Relaxed structures from a DFT study of SiH4 adsorbed on bare InP(110)

They can include metastable forms and reference structures, such as a clean host or a free molecule. Learned potentials proposed many of the starting structures, and made any amorphous part.

A slab (H4In30P30Si), relaxed in r2SCAN+rVV10 with the first 24 atoms held:
65
Lattice="12.4857 0 0 0 11.7716 0 0 0 26" pbc="T T F"
P 2.082 1.655 5
P 6.243 1.657 5.001
P 10.404 1.655 5
P 2.081 7.543 5.002
P 6.243 7.545 5.001
P 10.405 7.543 5.002
In 0 0.414 5.651
In 4.163 0.413 5.651
In 8.323 0.413 5.651
In 0 6.3 5.651
In 4.162 6.301 5.651
In 8.323 6.301 5.651
In 2.083 2.927 7.23
In 6.243 2.928 7.231
In 10.403 2.927 7.23
In 2.08 8.813 7.234
In 6.243 8.815 7.232
In 10.406 8.813 7.234
P 0 4.403 7.308
P 4.162 4.407 7.311
P 8.323 4.407 7.311
P 0 10.293 7.313
P 4.161 10.292 7.313
P 8.325 10.292 7.313
In 0 0.011 9.392
In 4.161 0.017 9.385
In 8.323 0.01 9.394
P 2.079 1.511 9.391
P 6.244 1.51 9.388
P 10.404 1.509 9.391
In 0.001 5.889 9.391
In 4.16 5.897 9.389
In 8.327 5.898 9.388
P 2.078 7.393 9.391
P 6.243 7.392 9.388
P 10.408 7.394 9.392
P 4.162 10.296 11.449
In 6.241 2.93 11.543
In 10.407 2.928 11.549
P 0.005 4.402 11.473
P 4.156 4.401 11.463
P 8.325 4.406 11.464
In 2.084 8.818 11.545
In 6.237 8.816 11.541
In 10.403 8.817 11.547
P 0 10.293 11.472
P 8.32 10.294 11.477
In 2.083 2.912 11.561
In 0.004 0.413 13.136
In 8.321 0.422 13.135
In 4.15 6.292 13.121
In 8.329 6.298 13.122
In 12.484 6.303 13.126
In 4.173 0.368 13.171
P 2.09 1.641 13.79
P 6.243 1.672 13.768
P 10.408 1.657 13.781
P 2.08 7.547 13.78
P 6.236 7.527 13.766
P 10.403 7.545 13.78
H 4.466 10.431 14.776
H 6.757 10.422 15.55
Si 5.346 10.381 15.993
H 5.031 9.135 16.725
H 5.029 11.575 16.811

A slab (H4In30P30Si), relaxed in r2SCAN+rVV10 with the first 24 atoms held:
65
Lattice="12.4857 0 0 0 11.7716 0 0 0 26" pbc="T T F"
P 2.082 1.655 5
P 6.243 1.657 5.001
P 10.404 1.655 5
P 2.081 7.543 5.002
P 6.243 7.545 5.001
P 10.405 7.543 5.002
In 0 0.414 5.651
In 4.163 0.413 5.651
In 8.323 0.413 5.651
In 0 6.3 5.651
In 4.162 6.301 5.651
In 8.323 6.301 5.651
In 2.083 2.927 7.23
In 6.243 2.928 7.231
In 10.403 2.927 7.23
In 2.08 8.813 7.234
In 6.243 8.815 7.232
In 10.406 8.813 7.234
P 0 4.403 7.308
P 4.162 4.407 7.311
P 8.323 4.407 7.311
P 0 10.293 7.313
P 4.161 10.292 7.313
P 8.325 10.292 7.313
In 0.001 0.011 9.394
In 4.163 0.017 9.385
In 8.324 0.01 9.392
P 2.08 1.511 9.388
P 6.245 1.511 9.391
P 10.405 1.509 9.391
In 4.165 5.896 9.389
In 8.322 5.893 9.393
In 12.482 5.894 9.386
P 2.079 7.39 9.389
P 6.244 7.395 9.39
P 10.403 7.394 9.392
P 4.161 10.296 11.448
In 2.083 2.93 11.544
In 10.402 2.928 11.549
P -0.001 4.406 11.464
P 4.167 4.401 11.464
P 8.318 4.403 11.474
In 2.086 8.816 11.541
In 6.239 8.818 11.545
In 10.407 8.817 11.547
P 0.003 10.294 11.476
P 8.324 10.292 11.471
In 6.241 2.913 11.561
In 0.002 0.422 13.135
In 8.319 0.412 13.136
In 4.173 6.293 13.121
In 8.325 6.304 13.127
In 12.481 6.298 13.122
In 4.151 0.367 13.171
P 6.233 1.641 13.789
P 2.081 1.671 13.77
P 10.401 1.657 13.781
P 2.088 7.528 13.766
P 6.243 7.547 13.78
P 10.407 7.546 13.78
H 3.875 10.43 14.773
H 1.593 10.421 15.575
Si 3.009 10.377 16.001
H 3.331 9.128 16.724
H 3.338 11.568 16.819

A slab (H4In30P30Si), relaxed in r2SCAN+rVV10 with the first 24 atoms held:
65
Lattice="12.4857 0 0 0 11.7716 0 0 0 26" pbc="T T F"
P 2.082 1.655 5
P 6.243 1.657 5.001
P 10.404 1.655 5
P 2.081 7.543 5.002
P 6.243 7.545 5.001
P 10.405 7.543 5.002
In 0 0.414 5.651
In 4.163 0.413 5.651
In 8.323 0.413 5.651
In 0 6.3 5.651
In 4.162 6.301 5.651
In 8.323 6.301 5.651
In 2.083 2.927 7.23
In 6.243 2.928 7.231
In 10.403 2.927 7.23
In 2.08 8.813 7.234
In 6.243 8.815 7.232
In 10.406 8.813 7.234
P 0 4.403 7.308
P 4.162 4.407 7.311
P 8.323 4.407 7.311
P 0 10.293 7.313
P 4.161 10.292 7.313
P 8.325 10.292 7.313
In 4.155 0.017 9.385
In 8.329 0.016 9.385
In 12.484 0.009 9.395
P 2.076 1.515 9.393
P 6.242 1.507 9.387
P 10.407 1.515 9.393
In 0 5.891 9.389
In 4.161 5.892 9.395
In 8.324 5.896 9.391
P 2.08 7.391 9.391
P 6.242 7.39 9.381
P 10.407 7.391 9.391
In 6.245 2.925 11.543
P -0.001 4.408 11.475
P 4.167 4.412 11.483
P 8.318 4.412 11.469
In 2.075 8.808 11.55
In 6.242 8.825 11.521
P 4.152 10.29 11.453
P 8.332 10.287 11.453
P 12.48 10.288 11.475
In 2.083 2.935 11.553
In 10.399 2.935 11.552
In 10.403 8.798 11.557
In 0 0.416 13.13
In 4.149 0.403 13.117
In 8.341 0.399 13.116
In 4.169 6.31 13.146
In 12.48 6.299 13.141
In 8.302 6.279 13.168
P 6.247 1.619 13.759
P 2.082 1.657 13.783
P 10.403 1.658 13.782
P 2.076 7.544 13.786
P 10.395 7.533 13.792
P 6.239 7.591 13.753
H 7.688 4.536 14.887
H 5.285 4.528 15.167
Si 6.58 4.525 15.896
H 6.706 3.321 16.742
H 6.689 5.758 16.709

A slab (H4In30P30Si), relaxed in r2SCAN+rVV10 with the first 24 atoms held:
65
Lattice="12.4857 0 0 0 11.7716 0 0 0 26" pbc="T T F"
P 2.082 1.655 5
P 6.243 1.657 5.001
P 10.404 1.655 5
P 2.081 7.543 5.002
P 6.243 7.545 5.001
P 10.405 7.543 5.002
In 0 0.414 5.651
In 4.163 0.413 5.651
In 8.323 0.413 5.651
In 0 6.3 5.651
In 4.162 6.301 5.651
In 8.323 6.301 5.651
In 2.083 2.927 7.23
In 6.243 2.928 7.231
In 10.403 2.927 7.23
In 2.08 8.813 7.234
In 6.243 8.815 7.232
In 10.406 8.813 7.234
P 0 4.403 7.308
P 4.162 4.407 7.311
P 8.323 4.407 7.311
P 0 10.293 7.313
P 4.161 10.292 7.313
P 8.325 10.292 7.313
In -0.001 0.018 9.385
In 4.162 0.01 9.394
In 8.324 0.01 9.392
P 2.083 1.511 9.387
P 6.243 1.509 9.391
P 10.402 1.511 9.391
In 4.166 5.898 9.388
In 8.325 5.893 9.393
In 12.483 5.893 9.386
P 2.081 7.39 9.389
P 6.246 7.396 9.391
P 10.404 7.393 9.391
P 0.001 10.297 11.45
In 2.08 2.93 11.543
In 6.246 2.928 11.549
P 4.164 4.407 11.464
P 8.33 4.403 11.474
P 12.481 4.401 11.463
In 2.075 8.816 11.541
In 6.241 8.818 11.547
In 10.41 8.818 11.545
P 4.159 10.294 11.477
P 8.325 10.292 11.472
In 10.407 2.913 11.561
In 4.16 0.422 13.135
In 8.329 0.412 13.136
In 4.168 6.299 13.122
In 8.323 6.304 13.127
In 12.475 6.292 13.12
In 0.013 0.368 13.172
P 10.415 1.641 13.79
P 2.082 1.673 13.768
P 6.247 1.657 13.781
P 2.074 7.527 13.766
P 6.242 7.546 13.781
P 10.405 7.546 13.78
H 0.31 10.433 14.779
H 2.6 10.425 15.556
Si 1.189 10.386 15.998
H 0.874 9.143 16.733
H 0.872 11.583 16.811
